Relaxed surfaces of KNbTe2 (P63/mmc)

Miller indices refer to the conventional cell with roughly a = 3.8 Å, c = 17.4 Å. A slab's termination, or an adsorbate's site, needn't be the most stable one. Unless it was free, the lattice is the bulk crystal's, which may come from another functional.

A (10-12) slab (8 K, 8 Nb and 16 Te atoms), relaxed in r2SCAN+rVV10 with the first 12 atoms held:
32
Lattice="3.8448 0 0 0 18.6342 0 0 0 27.9993" pbc="T T F"
Te 0 9.768 12.34
K 1.922 6.937 12.445
K 0 16.254 12.445
Te 0 4.106 12.55
Te 0 13.027 13.586
Nb 0 1.684 14
Nb 1.922 11.001 14
Te 1.922 18.292 14.413
Te 1.922 8.578 15.449
K 0 5.747 15.555
K 1.922 15.064 15.555
Te 1.922 2.916 15.66
Te 1.922 2.42 8.409
K 0 8.627 8.454
K 1.922 17.592 9.01
Te 1.922 6.095 9.225
Te 1.922 11.167 9.205
Nb 0 4.073 9.629
Te 1.922 14.369 10.489
Nb 0 12.263 10.907
Nb 1.922 2.553 11.228
Te 0 0.554 11.376
Te 1.922 12.13 16.624
Nb 0 10.131 16.771
Nb 1.922 0.422 17.092
Te 0 16.95 17.51
Nb 1.922 8.611 18.37
Te 0 1.518 18.794
Te 0 6.589 18.774
K 0 13.726 18.989
K 1.922 4.057 19.545
Te 0 10.264 19.59

A (10-11) slab (16 K, 16 Nb and 32 Te atoms), relaxed in r2SCAN+rVV10 with the first 26 atoms held:
64
Lattice="7.6896 0 0 1.9224 17.7193 0 0 0 28.6416" pbc="T T F"
Te 3.845 10.69 12.085
Te 7.69 10.69 12.085
Te 3.845 1.726 12.63
Te 7.69 1.726 12.63
K 1.922 7.921 12.686
K 5.767 7.921 12.686
Te 3.845 14.116 12.741
Te 7.69 14.116 12.741
Te 3.845 5.152 13.286
Te 7.69 5.152 13.286
Nb 1.922 12.194 13.503
Nb 5.767 12.194 13.503
K 1.922 16.468 14.321
K 5.767 16.468 14.321
Nb 3.845 3.022 15.138
Nb 7.69 3.022 15.138
Te 1.922 10.064 15.356
Te 5.767 10.064 15.356
Te 1.922 1.1 15.901
Te 5.767 1.1 15.901
K 3.845 7.295 15.956
K 7.69 7.295 15.956
Te 1.922 13.491 16.011
Te 5.767 13.491 16.011
Te 1.922 4.527 16.556
Te 5.767 4.527 16.556
K 2.436 17.265 7.222
Te 5.822 2.059 8.069
Te 1.915 11.302 8.829
K 3.803 8.52 8.932
K 7.728 8.521 8.91
Te 5.757 11.247 8.853
Te 1.963 1.939 9.296
Te 5.751 14.715 9.425
Te 1.896 14.744 9.476
Nb 4.179 3.568 9.743
Te 1.945 5.47 9.684
Nb 7.413 3.569 9.789
Te 5.786 5.805 9.97
Nb 3.844 12.801 10.258
Nb 7.665 12.797 10.262
K 7.604 17.362 10.507
K 3.857 16.947 11.065
Nb 1.943 3.594 11.815
Nb 5.755 3.709 11.938
Nb 7.702 11.507 16.704
Nb 3.824 11.623 16.827
K 3.833 15.989 17.577
K 7.775 15.574 18.134
Nb 1.923 2.416 18.384
Nb 5.792 2.419 18.38
Te 7.671 9.412 18.672
Nb 1.589 11.649 18.898
Nb 6.044 11.647 18.853
Te 3.823 9.746 18.957
Te 3.871 0.472 19.165
Te 7.706 0.501 19.216
Te 3.805 13.277 19.346
K 1.964 6.696 19.709
K 5.729 6.695 19.732
Te 3.853 3.914 19.812
Te 7.699 3.97 19.789
Te 7.634 13.157 20.572
K 5.253 15.67 21.419
